Relaxed structures from a DFT study of these cases:
- the etch step (*Si)3SiF + F2(g) → (*Si)2SiF2 + *SiF (F2 breaking the Si-Si back bond) on Si(111), with one F on each top Si atom
- the etch step F2(g) → F (on a further Si) + F (on its neighbour Si and a further Si), with the surface's Si-Si parted (the first reaction of F2 near the Si-Si back bond of (*Si)3SiF) on Si(111), with one F on each top Si atom

They can include metastable forms and reference structures, such as a clean host or a free molecule. Learned potentials proposed many of the starting structures, and made any amorphous part.

A slab (F9H9Si54), relaxed in r2SCAN+rVV10 with the first 27 atoms held:
72
Lattice="11.531 0 0 -5.7655 9.9861 0 0 0 22.5" pbc="T T F"
H 1.922 1.11 6
H 5.765 1.11 6
H 9.609 1.11 6
H 0 4.438 6
H 3.844 4.438 6
H 7.687 4.438 6
H -1.922 7.767 6
H 1.922 7.767 6
H 5.766 7.767 6
Si 1.922 1.11 7.495
Si 5.765 1.11 7.495
Si 9.609 1.11 7.495
Si 0 4.438 7.495
Si 3.844 4.438 7.495
Si 7.687 4.438 7.495
Si -1.922 7.767 7.495
Si 1.922 7.767 7.495
Si 5.766 7.767 7.495
Si 0 0 8.28
Si 3.844 0 8.28
Si 7.687 0 8.28
Si -1.922 3.329 8.28
Si 1.922 3.329 8.28
Si 5.766 3.329 8.28
Si -3.844 6.657 8.28
Si 0 6.657 8.28
Si 3.844 6.657 8.28
Si 0 0 10.628
Si 3.844 0 10.628
Si 7.688 0 10.628
Si -1.921 3.328 10.628
Si 1.922 3.328 10.628
Si 5.766 3.328 10.628
Si -3.843 6.657 10.628
Si 0 6.657 10.628
Si 3.844 6.657 10.628
Si 0.001 2.219 11.414
Si 3.845 2.218 11.414
Si 7.688 2.219 11.414
Si -1.921 5.547 11.414
Si 1.923 5.547 11.414
Si 5.766 5.547 11.414
Si -3.843 8.876 11.414
Si 0.001 8.876 11.414
Si 3.844 8.876 11.414
Si 0 2.219 13.769
Si 3.844 2.219 13.769
Si 7.688 2.219 13.769
Si -1.922 5.547 13.769
Si 1.922 5.547 13.769
Si 5.766 5.547 13.769
Si -3.843 8.876 13.769
Si 0 8.876 13.769
Si 3.844 8.876 13.769
Si 1.923 1.109 14.526
Si 5.766 1.109 14.526
Si 9.61 1.109 14.527
Si 0.001 4.437 14.527
Si 3.845 4.438 14.526
Si 7.688 4.437 14.526
Si -1.921 7.766 14.526
Si 1.923 7.766 14.526
Si 5.767 7.766 14.526
F 1.923 1.109 16.129
F 5.767 1.108 16.129
F 9.611 1.109 16.129
F 0.002 4.437 16.129
F 3.845 4.437 16.129
F 7.689 4.437 16.129
F -1.92 7.766 16.129
F 1.924 7.766 16.129
F 5.768 7.766 16.129

A slab (F9H9Si54), relaxed in r2SCAN+rVV10 with the first 27 atoms held:
72
Lattice="11.531 0 0 -5.7655 9.9861 0 0 0 25" pbc="T T F"
H 1.922 1.11 6
H 5.765 1.11 6
H 9.609 1.11 6
H 0 4.438 6
H 3.844 4.438 6
H 7.687 4.438 6
H -1.922 7.767 6
H 1.922 7.767 6
H 5.766 7.767 6
Si 1.922 1.11 7.495
Si 5.765 1.11 7.495
Si 9.609 1.11 7.495
Si 0 4.438 7.495
Si 3.844 4.438 7.495
Si 7.687 4.438 7.495
Si -1.922 7.767 7.495
Si 1.922 7.767 7.495
Si 5.766 7.767 7.495
Si 0 0 8.28
Si 3.844 0 8.28
Si 7.687 0 8.28
Si -1.922 3.329 8.28
Si 1.922 3.329 8.28
Si 5.766 3.329 8.28
Si -3.844 6.657 8.28
Si 0 6.657 8.28
Si 3.844 6.657 8.28
Si 0 0 10.628
Si 3.844 0 10.628
Si 7.688 0 10.628
Si -1.921 3.329 10.628
Si 1.922 3.328 10.628
Si 5.766 3.328 10.628
Si -3.843 6.657 10.628
Si 0.001 6.657 10.628
Si 3.844 6.657 10.628
Si 0.001 2.219 11.413
Si 3.844 2.218 11.414
Si 7.688 2.219 11.414
Si -1.921 5.547 11.414
Si 1.923 5.547 11.414
Si 5.767 5.547 11.413
Si -3.843 8.876 11.414
Si 0.001 8.876 11.413
Si 3.845 8.876 11.414
Si 0.001 2.219 13.768
Si 3.844 2.219 13.77
Si 7.688 2.219 13.769
Si -1.921 5.547 13.769
Si 1.922 5.547 13.769
Si 5.766 5.548 13.768
Si -3.843 8.877 13.769
Si 0.001 8.876 13.768
Si 3.845 8.876 13.77
Si 1.922 1.109 14.526
Si 5.767 1.109 14.525
Si 9.611 1.109 14.527
Si 0.001 4.437 14.527
Si 3.845 4.438 14.526
Si 7.688 4.438 14.525
Si -1.921 7.767 14.526
Si 1.923 7.767 14.526
Si 5.767 7.766 14.526
F 1.922 1.109 16.129
F 5.767 1.107 16.128
F 9.612 1.11 16.129
F 0.003 4.435 16.13
F 3.846 4.437 16.129
F 7.688 4.438 16.128
F -1.92 7.768 16.129
F 1.922 7.766 16.129
F 5.769 7.765 16.129

A slab (F11H9Si54), relaxed in r2SCAN+rVV10 with the first 27 atoms held:
74
Lattice="11.531 0 0 -5.7655 9.9861 0 0 0 25" pbc="T T F"
H 1.922 1.11 6
H 5.765 1.11 6
H 9.609 1.11 6
H 0 4.438 6
H 3.844 4.438 6
H 7.687 4.438 6
H -1.922 7.767 6
H 1.922 7.767 6
H 5.766 7.767 6
Si 1.922 1.11 7.495
Si 5.765 1.11 7.495
Si 9.609 1.11 7.495
Si 0 4.438 7.495
Si 3.844 4.438 7.495
Si 7.687 4.438 7.495
Si -1.922 7.767 7.495
Si 1.922 7.767 7.495
Si 5.766 7.767 7.495
Si 0 0 8.28
Si 3.844 0 8.28
Si 7.687 0 8.28
Si -1.922 3.329 8.28
Si 1.922 3.329 8.28
Si 5.766 3.329 8.28
Si -3.844 6.657 8.28
Si 0 6.657 8.28
Si 3.844 6.657 8.28
Si 0 0 10.628
Si 3.843 0.001 10.629
Si 7.689 0.001 10.628
Si 1.923 3.327 10.629
Si 5.766 3.329 10.63
Si 9.609 3.327 10.628
Si 0 6.657 10.624
Si 3.846 6.657 10.629
Si 7.686 6.657 10.629
Si 0.001 2.218 11.414
Si 3.846 2.219 11.421
Si 7.688 2.219 11.42
Si -1.92 5.548 11.407
Si 1.922 5.548 11.406
Si 5.766 5.546 11.42
Si -3.843 8.876 11.415
Si 0.001 8.875 11.407
Si 3.845 8.876 11.415
Si 0 2.219 13.77
Si 3.846 2.219 13.779
Si 7.686 2.22 13.777
Si -1.919 5.549 13.758
Si 1.919 5.55 13.758
Si 5.767 5.546 13.779
Si -3.843 8.876 13.77
Si 0 8.873 13.758
Si 3.844 8.877 13.77
Si 1.922 1.109 14.53
Si 5.768 1.099 14.528
Si 9.61 1.109 14.53
Si 0.001 4.439 14.522
Si 3.836 4.443 14.525
Si 7.697 4.442 14.528
Si -1.919 7.766 14.522
Si 1.921 7.766 14.522
Si 5.766 7.767 14.53
F 1.918 1.107 16.132
F 5.77 1.054 16.128
F 9.613 1.108 16.132
F 0.003 4.444 16.124
F 3.794 4.467 16.129
F 7.737 4.462 16.129
F -1.914 7.763 16.124
F 1.918 7.762 16.124
F 5.767 7.771 16.132
F 5.549 3.453 17.676
F 6.632 2.826 18.303

A slab (F11H9Si54), relaxed in r2SCAN+rVV10 with the first 27 atoms held:
74
Lattice="11.531 0 0 -5.7655 9.9861 0 0 0 25" pbc="T T F"
H 1.922 1.11 6
H 5.765 1.11 6
H 9.609 1.11 6
H 0 4.438 6
H 3.844 4.438 6
H 7.687 4.438 6
H -1.922 7.767 6
H 1.922 7.767 6
H 5.766 7.767 6
Si 1.922 1.11 7.495
Si 5.765 1.11 7.495
Si 9.609 1.11 7.495
Si 0 4.438 7.495
Si 3.844 4.438 7.495
Si 7.687 4.438 7.495
Si -1.922 7.767 7.495
Si 1.922 7.767 7.495
Si 5.766 7.767 7.495
Si 0 0 8.28
Si 3.844 0 8.28
Si 7.687 0 8.28
Si -1.922 3.329 8.28
Si 1.922 3.329 8.28
Si 5.766 3.329 8.28
Si -3.844 6.657 8.28
Si 0 6.657 8.28
Si 3.844 6.657 8.28
Si 0 0.001 10.628
Si 3.845 0.001 10.629
Si 7.688 0 10.628
Si -1.92 3.327 10.628
Si 1.922 3.328 10.63
Si 5.765 3.327 10.629
Si -3.843 6.657 10.623
Si 0.002 6.657 10.629
Si 3.842 6.657 10.629
Si 0.002 2.219 11.42
Si 3.844 2.219 11.421
Si 7.688 2.218 11.415
Si -1.922 5.548 11.407
Si 1.923 5.546 11.421
Si 5.767 5.548 11.405
Si -3.843 8.875 11.406
Si 0.001 8.876 11.414
Si 3.845 8.876 11.415
Si 0.002 2.22 13.778
Si 3.843 2.219 13.78
Si 7.688 2.219 13.77
Si -1.924 5.549 13.758
Si 1.922 5.546 13.78
Si 5.77 5.55 13.756
Si -3.843 8.872 13.757
Si 0.001 8.876 13.77
Si 3.844 8.877 13.77
Si 1.922 1.098 14.527
Si 5.768 1.108 14.53
Si 9.611 1.109 14.53
Si -0.009 4.442 14.528
Si 3.854 4.444 14.525
Si 7.688 4.439 14.522
Si -1.922 7.766 14.522
Si 1.923 7.768 14.53
Si 5.768 7.766 14.521
F 1.92 1.049 16.128
F 5.772 1.106 16.133
F 9.61 1.108 16.133
F 7.686 4.445 16.124
F -0.05 4.463 16.128
F 3.9 4.47 16.129
F -1.926 7.763 16.124
F 1.924 7.772 16.132
F 5.774 7.761 16.124
F 2.143 3.449 17.655
F 1.065 2.818 18.286

A slab (F11H9Si54), relaxed in r2SCAN+rVV10 with the first 27 atoms held:
74
Lattice="11.531 0 0 -5.7655 9.9861 0 0 0 22.5" pbc="T T F"
H 1.922 1.11 6
H 5.765 1.11 6
H 9.609 1.11 6
H 0 4.438 6
H 3.844 4.438 6
H 7.687 4.438 6
H -1.922 7.767 6
H 1.922 7.767 6
H 5.766 7.767 6
Si 1.922 1.11 7.495
Si 5.765 1.11 7.495
Si 9.609 1.11 7.495
Si 0 4.438 7.495
Si 3.844 4.438 7.495
Si 7.687 4.438 7.495
Si -1.922 7.767 7.495
Si 1.922 7.767 7.495
Si 5.766 7.767 7.495
Si 0 0 8.28
Si 3.844 0 8.28
Si 7.687 0 8.28
Si -1.922 3.329 8.28
Si 1.922 3.329 8.28
Si 5.766 3.329 8.28
Si -3.844 6.657 8.28
Si 0 6.657 8.28
Si 3.844 6.657 8.28
Si 3.851 0.046 10.644
Si 5.757 3.344 10.638
Si 9.596 3.31 10.628
Si 0.043 6.639 10.645
Si 3.851 6.641 10.638
Si -3.738 6.718 10.559
Si 1.905 9.976 10.631
Si 5.744 9.983 10.628
Si 1.911 3.322 10.654
Si 5.896 5.622 11.237
Si -0.018 2.207 11.437
Si 7.665 2.21 11.416
Si -1.899 5.534 11.383
Si -3.842 8.903 11.383
Si -0.018 8.865 11.419
Si 3.825 8.859 11.415
Si 3.828 2.251 11.513
Si 1.941 5.516 11.514
F 4.462 4.789 13.425
Si 5.891 5.616 13.544
Si -2.052 5.509 13.718
Si -3.941 8.778 13.719
Si -0.091 2.165 13.798
Si 7.588 2.161 13.773
Si -0.078 8.829 13.773
Si 3.745 8.817 13.771
Si 3.699 2.107 13.905
Si 1.756 5.476 13.906
Si 9.512 1.05 14.536
Si 7.593 4.379 14.512
Si -2.011 7.712 14.508
Si 5.668 7.709 14.512
Si 1.78 0.95 14.554
Si 5.677 1.046 14.575
Si -0.205 4.392 14.553
Si 1.825 7.718 14.575
Si 3.185 4.055 15.131
F 4.409 4.76 15.887
F 1.735 0.81 16.148
F 9.518 1.053 16.138
F -0.35 4.424 16.147
F 7.583 4.442 16.108
F -2.012 7.711 16.109
F 5.715 7.669 16.109
F 5.766 1.026 16.175
F 1.853 7.806 16.175
F 2.291 3.54 16.35
